Relaxed point defects in Cs2SnMg3P4 (Ibam)

Each is one defect in a periodic cell, named by the atoms that it adds and removes. Nearby atoms may have rearranged, and its site needn't be the most stable one. Unless it was free, the lattice is the bulk crystal's, which may come from another functional.

Mg in place of one P atom (Cs12Mg19P23Sn6, charge +2, atomic moments summing to 0.4 μB), relaxed in r2SCAN:
60
Lattice="0 12.3268 0 9.2472 6.1634 -7.4736 -9.2472 6.1634 -7.4736" pbc="T T T"
P -1.56 10.736 -12.714
P -1.619 16.957 -12.667
P 1.6 20.029 -12.672
Sn 0.033 12.321 -11.519
Mg 3.187 15.453 -11.403
Mg -3.063 12.29 -11.265
Mg 0.013 18.501 -11.311
Sn 3.105 18.513 -11.317
Mg -0.032 21.524 -11.281
Mg -3.093 9.28 -11.174
Mg 3.044 9.298 -11.235
Mg -3.091 15.316 -11.238
Mg -0.1 15.545 -11.174
Sn -3.076 18.45 -11.172
Mg 3.134 12.235 -11.085
P 1.64 16.899 -9.961
P 1.42 10.854 -9.895
P -1.389 13.793 -9.949
P 4.6 13.91 -9.923
P -1.524 19.976 -9.849
P 4.501 20.008 -9.832
P -4.604 10.862 -9.731
P -4.496 16.908 -9.732
Cs -4.198 7.707 -7.552
Cs -7.681 11.19 -7.552
Cs 1.506 7.641 -7.468
Cs 7.215 7.669 -7.532
Cs -1.457 10.922 -7.475
Cs -4.485 13.875 -7.48
Cs -7.725 16.548 -7.547
Cs 4.505 10.875 -7.39
Cs 7.561 13.836 -7.448
Cs 1.552 13.858 -7.38
Cs -1.45 16.911 -7.418
Cs 4.536 16.878 -7.429
Mg -7.726 7.661 -6.439
P -4.604 4.7 -5.162
P -4.587 10.898 -5.246
P -1.54 7.692 -5.137
P 4.526 7.657 -5.135
P 4.573 13.819 -4.955
P 1.587 4.53 -4.949
P 1.488 10.924 -4.947
P -1.384 13.883 -4.931
Sn -3.08 6.205 -3.778
Mg -3.047 9.343 -3.81
Mg -3.115 3.075 -3.684
Sn 3.101 6.139 -3.69
Mg -0.005 6.164 -3.683
Mg 0.002 9.207 -3.689
Mg 3.099 9.295 -3.698
Mg -3.072 12.35 -3.69
Mg 3.09 3.028 -3.451
Mg -0.024 3.163 -3.454
Sn -0.012 12.33 -3.469
Mg 3.092 12.307 -3.461
P -1.695 4.728 -2.251
P 1.609 7.684 -2.329
P -1.554 10.769 -2.242
P 1.468 13.84 -1.837

Mg in place of one Cs atom (Cs11Mg19P24Sn6, charge +1), relaxed in r2SCAN:
60
Lattice="0 12.3268 0 9.2472 6.1634 -7.4736 -9.2472 6.1634 -7.4736" pbc="T T T"
P 1.651 19.874 -12.875
P 1.414 13.789 -12.679
P -1.694 16.966 -12.649
P -1.64 10.828 -12.549
Mg 2.999 15.358 -11.373
Mg -0.017 18.434 -11.358
Mg -0.044 21.487 -11.365
Mg 3.096 21.602 -11.384
Mg 3.049 12.319 -11.282
Mg -0.038 15.442 -11.305
Sn 3.046 18.479 -11.252
Sn -0.038 12.302 -11.231
Mg -3.097 15.383 -11.183
Sn -3.1 18.504 -11.195
Mg -3.124 9.307 -11.06
Mg -3.135 12.37 -11.08
P 1.482 10.707 -9.942
P 4.617 13.911 -9.929
P 1.567 16.96 -9.897
P -1.515 19.986 -9.865
P 4.519 20.008 -9.898
P -1.453 13.859 -9.798
P -4.55 17.008 -9.738
P -4.828 10.903 -9.55
Cs -4.79 7.685 -7.473
Cs 1.57 7.69 -7.474
Cs 7.712 7.819 -7.473
Cs -1.456 10.768 -7.473
Cs 4.511 10.811 -7.473
Mg -6.504 12.069 -7.475
Cs 7.632 13.721 -7.473
Cs 1.58 13.895 -7.473
Cs -4.077 14.302 -7.473
Cs -7.815 16.995 -7.473
Cs 4.686 16.979 -7.474
Cs -1.36 17.178 -7.473
P -4.827 10.902 -5.397
P -4.552 4.681 -5.21
P 1.566 4.632 -5.05
P -1.517 7.658 -5.082
P -1.453 13.859 -5.148
P 4.519 7.681 -5.049
P 1.481 10.706 -5.006
P 4.618 13.913 -5.016
Mg -3.125 9.307 -3.886
Mg -3.135 12.37 -3.867
Sn -3.102 6.177 -3.752
Mg -3.098 15.384 -3.764
Sn 3.045 6.152 -3.696
Sn -0.038 12.302 -3.716
Mg 3.049 12.319 -3.665
Mg 2.998 3.031 -3.573
Mg -0.039 3.116 -3.641
Mg -0.018 6.107 -3.589
Mg -0.045 9.16 -3.583
Mg 3.096 9.276 -3.564
P -1.64 10.828 -2.398
P -1.695 4.64 -2.298
P 1.413 13.789 -2.267
P 1.65 7.548 -2.073

Sn in place of one Cs atom (Cs11Mg18P24Sn7, charge +1), relaxed in r2SCAN:
60
Lattice="0 12.3268 0 9.2472 6.1634 -7.4736 -9.2472 6.1634 -7.4736" pbc="T T T"
P 1.63 19.932 -12.847
P 1.472 13.809 -12.654
P -1.642 16.971 -12.662
P -1.558 10.844 -12.643
Mg -0.053 21.519 -11.365
Sn -0.008 12.311 -11.252
Mg 3.075 12.317 -11.262
Mg 3.055 15.346 -11.299
Mg 0.001 15.449 -11.295
Mg -0.018 18.441 -11.307
Sn 3.091 18.446 -11.27
Mg 3.129 21.636 -11.346
Mg -3.107 9.311 -11.202
Mg -3.086 12.346 -11.161
Mg -3.067 15.373 -11.185
Sn -3.091 18.495 -11.231
P 1.481 10.703 -9.937
P 1.58 16.982 -9.885
P -1.533 20.008 -9.901
P 4.509 20.021 -9.902
P -1.44 13.849 -9.821
P 4.627 13.859 -9.846
P -4.527 17.003 -9.753
P -4.682 10.825 -9.72
Cs 1.52 7.694 -7.473
Cs -4.82 7.811 -7.474
Cs 7.832 7.85 -7.474
Cs -1.51 10.745 -7.474
Cs 4.552 10.768 -7.473
Sn -7.512 12.057 -7.472
Cs 1.568 13.858 -7.474
Cs 7.447 13.886 -7.474
Cs -4.212 14.005 -7.474
Cs -7.709 17.032 -7.473
Cs -1.466 17.115 -7.473
Cs 4.638 17.08 -7.473
P -4.526 4.677 -5.194
P -4.681 10.827 -5.227
P 1.58 4.656 -5.061
P -1.439 13.848 -5.125
P 4.628 13.857 -5.101
P -1.533 7.681 -5.046
P 4.508 7.692 -5.045
P 1.48 10.701 -5.011
Mg -3.085 12.346 -3.786
Mg -3.066 15.373 -3.762
Mg 0.002 3.122 -3.652
Sn 3.091 6.118 -3.675
Sn -3.091 6.169 -3.715
Mg -3.107 9.311 -3.746
Sn -0.007 12.31 -3.694
Mg 3.074 12.316 -3.686
Mg 3.056 3.019 -3.649
Mg -0.018 6.114 -3.64
Mg -0.054 9.192 -3.582
Mg 3.128 9.308 -3.602
P -1.641 4.645 -2.285
P -1.558 10.844 -2.303
P 1.473 13.808 -2.294
P 1.63 7.604 -2.099

Sn in place of one Mg atom (Cs32Mg47P64Sn17, charge +2), relaxed in r2SCAN:
160
Lattice="-12.3295 12.3268 0 12.3295 12.3268 0 0 12.3268 -14.9472" pbc="T T T"
P 1.565 20.024 -12.655
P 7.636 26.187 -12.655
P 1.424 13.903 -12.578
P 4.562 16.942 -12.641
P -1.565 16.971 -12.629
P -4.521 19.968 -12.578
P 7.754 20.004 -12.619
P -1.488 23.148 -12.613
P 4.681 23.139 -12.616
P 10.854 23.121 -12.645
P -7.694 23.183 -12.577
P -4.681 26.175 -12.608
P 1.481 26.175 -12.623
P -1.597 29.3 -12.619
P 4.566 29.309 -12.615
P 1.601 32.333 -12.611
Mg 9.215 24.641 -11.355
Sn 3.094 18.517 -11.338
Sn -0.001 12.215 -11.21
Mg -3.178 15.357 -11.247
Mg 3.178 15.357 -11.179
Mg -6.204 15.462 -11.225
Sn -0.001 15.524 -11.212
Mg 6.203 15.463 -11.196
Mg -6.175 18.48 -11.206
Mg 6.174 18.481 -11.219
Mg 0.001 18.605 -11.212
Mg -6.168 21.524 -11.194
Mg 6.168 21.524 -11.229
Mg -9.245 21.605 -11.21
Mg -3.07 21.647 -11.205
Mg 0 21.577 -11.212
Mg 3.07 21.646 -11.219
Mg 9.245 21.604 -11.215
Sn -6.151 24.666 -11.203
Mg -3.075 24.665 -11.2
Sn 0 24.674 -11.211
Mg 3.074 24.665 -11.224
Sn 6.15 24.665 -11.219
Mg -3.07 27.687 -11.205
Mg 3.068 27.686 -11.218
Mg 0 27.79 -11.211
Sn -3.079 30.812 -11.222
Mg 0 30.803 -11.211
Sn 3.078 30.812 -11.202
Mg 0 33.794 -11.211
Mg 3.113 12.315 -11.068
Sn -3.093 18.517 -11.087
P 1.475 10.794 -9.777
P -1.426 13.905 -9.844
P 4.692 13.861 -9.768
P -4.561 16.942 -9.784
P 1.565 16.971 -9.798
P 7.763 16.984 -9.808
P -7.755 20.004 -9.807
P -1.564 20.024 -9.77
P 4.521 19.968 -9.846
P 10.727 20.007 -9.812
P -4.681 23.139 -9.807
P 1.489 23.147 -9.81
P 7.694 23.182 -9.846
P -1.482 26.176 -9.8
P 4.68 26.174 -9.814
P 1.596 29.3 -9.803
Cs 10.813 16.972 -7.464
Cs 7.696 19.999 -7.461
Cs 4.597 23.151 -7.461
Cs 1.558 26.174 -7.464
Cs -1.582 10.761 -7.403
Cs 4.632 10.792 -7.419
Cs -4.649 13.839 -7.425
Cs 1.595 13.826 -7.361
Cs -7.709 16.972 -7.444
Cs -1.549 17 -7.356
Cs 4.702 16.978 -7.413
Cs -10.812 19.973 -7.443
Cs -4.671 20.028 -7.415
Cs 1.521 20.062 -7.411
Cs -1.557 23.168 -7.446
Cs -4.576 26.174 -7.442
P -1.601 7.679 -5.137
P -4.682 10.81 -5.142
P 1.482 10.808 -5.14
P -7.652 13.84 -5.14
P -1.489 13.841 -5.146
P 4.679 13.842 -5.137
P -10.734 16.971 -5.136
P -4.57 16.975 -5.136
P 1.6 16.977 -5.146
P 7.764 16.978 -5.136
P -7.762 20.006 -5.138
P -1.598 20.009 -5.135
P 4.57 20.009 -5.143
P -4.679 23.139 -5.136
P 1.485 23.138 -5.137
P -1.482 26.172 -5.135
Mg 0.001 3.134 -3.735
Sn -3.084 6.166 -3.732
Mg -0.001 6.164 -3.741
Mg -0.003 9.192 -3.737
Mg -3.084 9.3 -3.736
Mg 3.082 9.298 -3.739
Mg -9.245 12.324 -3.737
Sn -6.165 12.325 -3.737
Mg -3.085 12.326 -3.738
Sn -0.003 12.326 -3.738
Mg 3.08 12.326 -3.734
Sn 6.164 12.327 -3.738
Mg -9.245 15.353 -3.739
Mg -3.084 15.355 -3.734
Mg 3.083 15.357 -3.734
Mg 9.247 15.358 -3.739
Mg -6.166 15.459 -3.738
Mg 0.001 15.462 -3.74
Mg 6.164 15.463 -3.738
Sn -9.247 18.489 -3.741
Mg -6.164 18.491 -3.736
Sn -3.082 18.49 -3.733
Mg 0.002 18.491 -3.734
Sn 3.085 18.493 -3.741
Mg 6.166 18.493 -3.736
Mg -6.164 21.518 -3.738
Mg 0.001 21.518 -3.736
Mg 6.166 21.519 -3.737
Mg -3.082 21.626 -3.735
Mg 3.084 21.625 -3.738
Mg -3.082 24.655 -3.741
Sn 0.002 24.653 -3.737
P -1.598 4.651 -2.328
P -4.568 7.682 -2.33
P 1.598 7.681 -2.339
P -7.648 10.808 -2.333
P -1.487 10.813 -2.337
P 4.679 10.81 -2.339
P -10.84 13.839 -2.329
P -4.68 13.841 -2.336
P 1.482 13.844 -2.34
P 7.649 13.844 -2.339
P -7.759 16.974 -2.337
P -1.593 16.972 -2.338
P 4.567 16.978 -2.337
P -4.566 20.006 -2.336
P 1.601 20.005 -2.336
P -1.484 23.137 -2.334
Cs 1.549 4.672 -0.119
Cs -1.52 7.734 -0.064
Cs 4.672 7.702 -0.062
Cs 7.697 10.792 -0.056
Cs -7.68 13.838 -0.05
Cs 10.734 13.826 -0.113
Cs 7.627 16.978 -0.062
Cs 1.581 23.088 -0.072
Cs -4.597 10.824 -0.014
Cs 1.556 10.841 -0.029
Cs -1.558 13.847 -0.011
Cs 4.576 13.847 -0.034
Cs -4.621 16.972 -0.031
Cs 1.516 16.972 -0.01
Cs -1.517 19.973 -0.031
Cs 4.633 19.999 -0.014

P in place of one Sn atom (Cs32Mg48P65Sn15, charge +1), relaxed in r2SCAN:
160
Lattice="-12.3295 12.3268 0 12.3295 12.3268 0 0 12.3268 -14.9472" pbc="T T T"
P 4.532 16.937 -12.614
P -1.591 16.96 -12.607
P -4.573 19.995 -12.595
P 1.593 20 -12.615
P 7.795 20.041 -12.614
P -7.661 23.149 -12.612
P -1.489 23.136 -12.608
P 4.685 23.139 -12.615
P -4.686 26.168 -12.615
P 1.488 26.171 -12.609
P 7.661 26.157 -12.612
P -1.596 29.306 -12.615
P 4.571 29.31 -12.596
P 1.589 32.347 -12.606
P 1.275 13.629 -12.483
P 11.052 23.35 -12.482
Mg -3.067 15.336 -11.257
Mg -9.263 21.643 -11.257
Mg -3.079 12.327 -11.209
P -0.001 12.327 -11.209
Mg 3.079 12.326 -11.211
Mg 3.066 15.336 -11.161
Mg -6.16 15.455 -11.205
Mg 0 15.459 -11.21
Mg 6.158 15.455 -11.216
Sn -9.254 18.496 -11.203
Mg -6.165 18.489 -11.195
Sn -3.077 18.483 -11.203
Mg -0.001 18.491 -11.21
Sn 3.075 18.483 -11.217
Mg 6.163 18.489 -11.226
Mg -6.17 21.523 -11.204
Mg -0.001 21.518 -11.21
Mg 6.171 21.523 -11.216
Mg -3.084 21.624 -11.205
Mg 3.084 21.622 -11.216
Mg 9.262 21.643 -11.163
Sn -6.162 24.653 -11.21
Mg -3.082 24.655 -11.209
Sn 0.001 24.653 -11.21
Mg 3.083 24.652 -11.211
Sn 6.163 24.653 -11.211
Mg -3.084 27.684 -11.214
Mg 3.083 27.683 -11.205
Mg 0.001 27.789 -11.211
Sn -3.078 30.823 -11.217
Mg -0.001 30.816 -11.209
Mg -0.001 33.848 -11.209
P 1.276 11.023 -9.937
P -1.277 13.63 -9.936
P 4.669 13.829 -9.808
P -4.535 16.938 -9.807
P 1.589 16.96 -9.813
P 7.756 16.984 -9.825
P -7.795 20.041 -9.807
P -1.595 20 -9.805
P 4.572 19.995 -9.825
P 10.738 20.019 -9.813
P -4.685 23.14 -9.805
P 1.488 23.134 -9.813
P 7.661 23.148 -9.808
P -1.486 26.173 -9.812
P 4.686 26.167 -9.806
P 1.594 29.306 -9.805
Cs -7.686 16.976 -7.464
Cs 4.65 16.982 -7.463
Cs 10.801 16.966 -7.469
Cs -4.644 20.005 -7.465
Cs 1.527 20.012 -7.471
Cs 7.678 19.997 -7.464
Cs -1.559 23.142 -7.468
Cs 4.592 23.132 -7.469
Cs -4.592 26.174 -7.466
Cs 1.559 26.165 -7.466
Cs 1.508 7.646 -7.444
Cs -1.581 10.796 -7.446
Cs 4.63 10.819 -7.445
Cs -4.632 13.832 -7.445
Cs 1.58 13.857 -7.445
Cs -1.509 17.007 -7.442
P 1.486 10.806 -5.152
P -1.489 13.847 -5.152
P -1.597 7.677 -5.141
P -4.682 10.811 -5.141
P -7.654 13.843 -5.135
P 4.681 13.843 -5.141
P -10.732 16.971 -5.135
P -4.568 16.976 -5.14
P 1.598 16.976 -5.141
P 7.762 16.974 -5.138
P -7.761 20.005 -5.14
P -1.597 20.009 -5.135
P 4.568 20.007 -5.137
P -4.677 23.137 -5.135
P 1.481 23.139 -5.128
P -1.484 26.168 -5.128
Sn -0.001 12.327 -3.753
Mg 0.002 3.134 -3.731
Sn -3.082 6.164 -3.737
Mg -0.001 6.163 -3.737
Sn 3.084 6.163 -3.737
Mg 0 9.192 -3.741
Mg -3.082 9.299 -3.739
Mg 3.082 9.297 -3.741
Mg -9.248 12.326 -3.732
Sn -6.165 12.326 -3.737
Mg -3.082 12.329 -3.742
Mg 3.081 12.324 -3.743
Sn 6.164 12.328 -3.737
Mg 9.247 12.327 -3.731
Mg -9.247 15.355 -3.732
Mg -3.082 15.357 -3.741
Mg 3.083 15.355 -3.739
Mg 9.246 15.357 -3.734
Mg -6.165 15.464 -3.737
Mg 0 15.461 -3.743
Mg 6.164 15.461 -3.737
Mg -6.164 18.491 -3.736
Sn -3.082 18.491 -3.737
Mg 0.003 18.49 -3.737
Sn 3.083 18.49 -3.736
Mg 6.166 18.491 -3.735
Mg -6.164 21.517 -3.737
Mg -0.002 21.519 -3.73
Mg 6.166 21.52 -3.736
Mg -3.082 21.626 -3.732
Mg 3.082 21.624 -3.735
Sn -0.001 24.653 -3.721
P -1.597 4.65 -2.332
P -4.565 7.682 -2.335
P 1.598 7.682 -2.339
P -7.648 10.81 -2.333
P -1.483 10.814 -2.345
P 4.677 10.809 -2.339
P -10.841 13.845 -2.322
P -4.677 13.844 -2.338
P 1.484 13.84 -2.346
P 7.648 13.844 -2.333
P -7.76 16.975 -2.333
P -1.595 16.972 -2.339
P 4.569 16.972 -2.335
P -4.567 20.006 -2.333
P 1.598 20.004 -2.332
P -1.489 23.135 -2.32
Cs 1.508 4.679 -0.031
Cs -1.528 7.686 -0.002
Cs 4.643 7.678 -0.008
Cs -10.75 10.796 -0.027
Cs -4.592 10.808 -0.005
Cs 1.558 10.815 -0.006
Cs 7.698 10.821 -0.029
Cs -7.698 13.832 -0.029
Cs -1.558 13.838 -0.007
Cs 4.592 13.846 -0.007
Cs 10.749 13.858 -0.029
Cs -4.643 16.975 -0.01
Cs 1.528 16.966 -0.004
Cs 7.679 16.982 -0.011
Cs -1.507 19.973 -0.029
Cs 4.651 19.998 -0.009

Mg in place of one Sn atom (Cs32Mg49P64Sn15, charge -2), relaxed in r2SCAN:
160
Lattice="-12.3295 12.3268 0 12.3295 12.3268 0 0 12.3268 -14.9472" pbc="T T T"
Cs 1.512 16.908 -14.893
Cs -4.624 16.951 -14.909
Cs -7.706 20.029 -14.908
Cs -1.519 19.982 -14.923
Cs 4.645 20.004 -14.937
Cs -4.628 23.142 -14.922
Cs 1.568 23.135 -14.94
Cs 7.789 23.147 -14.892
Cs -7.791 26.159 -14.894
Cs -1.568 26.171 -14.941
Cs 4.628 26.165 -14.923
Cs -4.646 29.303 -14.939
Cs 1.519 29.326 -14.924
Cs -1.513 32.398 -14.891
Cs -1.515 13.792 -14.816
Cs -10.815 23.188 -14.816
P 1.522 13.878 -12.639
P -1.612 16.974 -12.598
P 4.601 17.011 -12.636
P -4.569 20.014 -12.611
P 1.595 20.004 -12.617
P 7.727 19.97 -12.635
P -7.647 23.114 -12.591
P -1.488 23.135 -12.607
P 4.68 23.142 -12.618
P 10.806 23.102 -12.639
P -4.68 26.165 -12.619
P 1.488 26.172 -12.608
P 7.646 26.194 -12.592
P -1.597 29.303 -12.616
P 4.568 29.293 -12.611
P 1.612 32.332 -12.597
Mg 3.065 15.341 -11.322
Mg 9.264 21.639 -11.32
Mg 0 9.3 -11.211
Mg -2.977 12.328 -11.21
Mg -0.001 12.326 -11.211
Mg 2.977 12.327 -11.21
Mg 0 15.352 -11.211
Mg -6.157 15.466 -11.198
Mg 6.157 15.466 -11.222
Sn -9.24 18.5 -11.209
Mg -6.165 18.49 -11.208
Sn -3.089 18.48 -11.21
Mg 0.001 18.454 -11.212
Sn 3.09 18.48 -11.213
Mg 6.164 18.49 -11.215
Sn 9.24 18.5 -11.213
Mg -6.172 21.516 -11.199
Mg 0 21.503 -11.211
Mg 6.173 21.515 -11.22
Mg -3.089 21.621 -11.197
Mg 3.089 21.62 -11.224
Sn -6.196 24.654 -11.211
Mg -3.097 24.655 -11.21
Sn 0.001 24.653 -11.211
Mg 3.098 24.653 -11.211
Sn 6.197 24.654 -11.21
Mg -3.088 27.687 -11.223
Mg 3.089 27.686 -11.196
Mg 0.001 27.804 -11.211
Mg -0.001 30.852 -11.211
Mg -3.065 15.342 -11.101
Mg -9.264 21.639 -11.101
P 1.523 10.775 -9.783
P -1.522 13.88 -9.783
P 4.684 13.867 -9.83
P -4.602 17.012 -9.786
P 1.613 16.974 -9.825
P 7.761 16.967 -9.811
P -7.726 19.97 -9.787
P -1.595 20.004 -9.806
P 4.569 20.014 -9.811
P 10.718 20.006 -9.824
P -4.678 23.143 -9.802
P 1.488 23.135 -9.814
P 7.648 23.114 -9.828
P -1.485 26.172 -9.813
P 4.681 26.164 -9.802
P 1.596 29.303 -9.805
Cs -1.513 10.86 -7.607
Cs 1.513 13.794 -7.607
Cs 1.514 7.743 -7.53
Cs 4.539 10.822 -7.53
Cs -4.537 13.831 -7.528
Cs -1.514 16.91 -7.529
Cs -7.683 16.976 -7.483
Cs 4.624 16.952 -7.513
Cs 10.811 16.999 -7.497
Cs -4.645 20.004 -7.484
Cs 1.519 19.981 -7.498
Cs 7.706 20.029 -7.514
Cs -1.568 23.135 -7.482
Cs 4.628 23.141 -7.499
Cs -4.628 26.166 -7.499
Cs 1.568 26.171 -7.481
P -1.599 7.679 -5.141
P -4.681 10.809 -5.142
P 1.48 10.813 -5.133
P -7.652 13.841 -5.139
P -1.483 13.84 -5.131
P 4.679 13.844 -5.143
P -10.735 16.973 -5.139
P -4.568 16.974 -5.137
P 1.599 16.974 -5.141
P 7.76 16.975 -5.142
P -7.762 20.007 -5.138
P -1.596 20.007 -5.138
P 4.569 20.005 -5.142
P -4.679 23.14 -5.139
P 1.488 23.132 -5.144
P -1.491 26.175 -5.144
Mg -0.001 3.133 -3.733
Sn -3.083 6.163 -3.737
Mg -0.001 6.163 -3.737
Sn 3.081 6.163 -3.737
Mg -0.003 9.193 -3.741
Mg -3.083 9.298 -3.742
Mg 3.08 9.3 -3.739
Mg -9.248 12.323 -3.733
Sn -6.165 12.325 -3.738
Mg -3.082 12.325 -3.742
Sn -0.001 12.327 -3.731
Mg 3.081 12.328 -3.744
Sn 6.164 12.329 -3.737
Mg 9.247 12.33 -3.731
Mg -9.249 15.352 -3.736
Mg -3.08 15.354 -3.737
Mg 3.084 15.356 -3.742
Mg 9.246 15.357 -3.732
Mg -6.166 15.459 -3.738
Mg 0.003 15.46 -3.741
Mg 6.164 15.462 -3.738
Mg -6.164 18.49 -3.736
Sn -3.08 18.49 -3.737
Mg 0.002 18.49 -3.737
Sn 3.084 18.49 -3.737
Mg 6.166 18.491 -3.736
Mg -6.164 21.521 -3.738
Mg 0.001 21.52 -3.733
Mg 6.166 21.518 -3.737
Mg -3.08 21.628 -3.736
Mg 3.083 21.623 -3.732
Sn -0.001 24.654 -3.745
P -1.597 4.648 -2.333
P -4.567 7.679 -2.331
P 1.596 7.68 -2.335
P -7.649 10.808 -2.333
P -1.49 10.807 -2.331
P 4.679 10.812 -2.337
P -10.847 13.838 -2.343
P -4.679 13.842 -2.336
P 1.491 13.847 -2.332
P 7.649 13.846 -2.332
P -7.761 16.973 -2.336
P -1.593 16.973 -2.335
P 4.57 16.974 -2.332
P -4.566 20.007 -2.336
P 1.599 20.005 -2.333
P -1.482 23.142 -2.342
